Relaxed point defects in Si6SrN8 (Pmn21)

Each is one defect in a periodic cell, named by the atoms that it adds and removes. Nearby atoms may have rearranged, and its site needn't be the most stable one. Unless it was free, the lattice is the bulk crystal's, which may come from another functional.

One Si vacancy (N64Si47Sr8), relaxed in r2SCAN:
119
Lattice="0 6.9335 -9.0907 0 0 18.1815 11.3595 -13.8669 9.0907" pbc="T T T"
Sr 0 6.273 -6.039
N 1.395 3.869 -4.473
Si 1.416 4.56 -2.885
N 0.001 4.116 -2.064
N 0.001 1.284 -1.622
Sr 2.495 0.688 -1.021
Si 0.001 2.805 -0.906
N 7.125 -3.919 0.055
N 1.44 2.981 0.062
Si 5.685 -0.083 0.358
Si 0 6.855 0.351
N 2.786 -1.418 0.471
N 4.35 0.636 1.451
N 9.78 -6.249 1.677
Si 7.09 -4.571 1.657
Si 2.894 -0.346 1.732
N 1.581 0.685 1.678
Si 1.431 2.334 1.687
N 8.491 -3.92 2.411
N 2.869 3.013 2.412
N 5.666 -4.053 2.494
N 0 2.924 2.475
Sr 0.001 6.041 3.294
N 2.94 -1.115 3.385
Sr 5.756 -0.793 3.375
Si 2.856 -2.883 3.718
Si 5.721 -4.06 4.242
Si 0 2.901 4.211
N 4.289 -3.122 4.649
N 7.073 -2.989 4.603
N 1.404 3.899 4.607
N 0 1.379 4.826
Si 8.479 -7.104 4.923
N 5.885 -5.569 4.882
Si 2.882 -0.17 4.923
N 9.903 -7.572 5.926
N 1.457 -0.638 5.926
N 7.119 -7.628 5.978
N 4.242 -0.695 5.978
Si 0 0.389 6.135
Si 9.944 -9.307 6.206
Si 5.697 -6.545 6.213
Si 4.256 -2.426 6.23
Si 7.099 -2.324 6.204
Si 1.423 4.622 6.18
N 8.536 -9.812 7.048
N 2.824 -2.878 7.048
N 5.694 -2.947 6.984
N 0.001 4.06 6.975
N 5.729 -5.85 7.832
N 0.001 1.099 7.76
Sr 8.526 -6.15 7.983
Sr 2.834 0.783 7.984
Si 5.683 -4.132 8.231
Si 0.001 2.821 8.175
Si 8.542 -9.85 8.807
Si 2.818 -2.916 8.807
N 4.235 -3.919 9.146
N 7.133 -3.898 9.146
N 1.453 3.022 9.097
N 9.921 -10.886 9.152
N 8.557 -8.332 9.44
N 2.803 -1.398 9.44
Si 5.675 -0.083 9.449
N 7.125 -6.277 10.489
N 9.958 -6.258 10.472
N 1.403 0.676 10.473
N 4.235 0.656 10.489
Si 8.542 -7.309 10.737
Si 4.271 -4.571 10.748
Si 7.104 -4.568 10.742
Si 2.818 -0.375 10.737
Si 1.407 2.39 10.708
Si 9.93 -11.533 10.778
N 8.532 -3.981 11.504
N 0 2.999 11.493
N 2.828 2.953 11.504
N 5.695 -4.053 11.585
N 8.535 -7.988 12.374
N 2.826 -1.055 12.374
Sr 5.604 -0.794 12.465
Si 8.518 -9.711 12.759
Si 2.842 -2.778 12.759
Si 0.001 2.886 13.242
Si 5.64 -4.06 13.332
N 0.001 1.296 13.644
N 9.957 -9.967 13.697
N 7.071 -3.122 13.74
N 4.287 -2.989 13.694
Si 8.515 -6.801 13.999
N 5.475 -5.569 13.973
Si 2.845 0.132 13.999
N 7.085 -7.551 15.033
N 9.934 -7.544 14.978
N 1.427 -0.611 14.978
N 4.275 -0.617 15.033
Si 0.001 0.476 15.095
Si 9.938 -9.245 15.27
Si 5.664 -6.545 15.304
Si 7.105 -2.426 15.321
Si 4.262 -2.324 15.295
N 8.523 -9.723 16.135
N 5.666 -2.947 16.075
N 2.838 -2.79 16.136
N 5.631 -5.85 16.923
Sr 8.866 -6.245 17.161
Si 5.677 -4.133 17.322
Si 8.518 -9.795 17.892
Si 2.843 -2.862 17.892
N 9.908 -10.844 18.188
N 4.227 -3.898 18.237
N 8.575 -8.351 18.653
N 7.01 -6.297 19.632
Si 9.954 -11.477 19.799
Si 4.257 -4.569 19.833
Si 8.467 -7.279 19.913
N 8.421 -8.049 21.566
Si 8.504 -9.817 21.9
N 9.966 -9.999 22.799
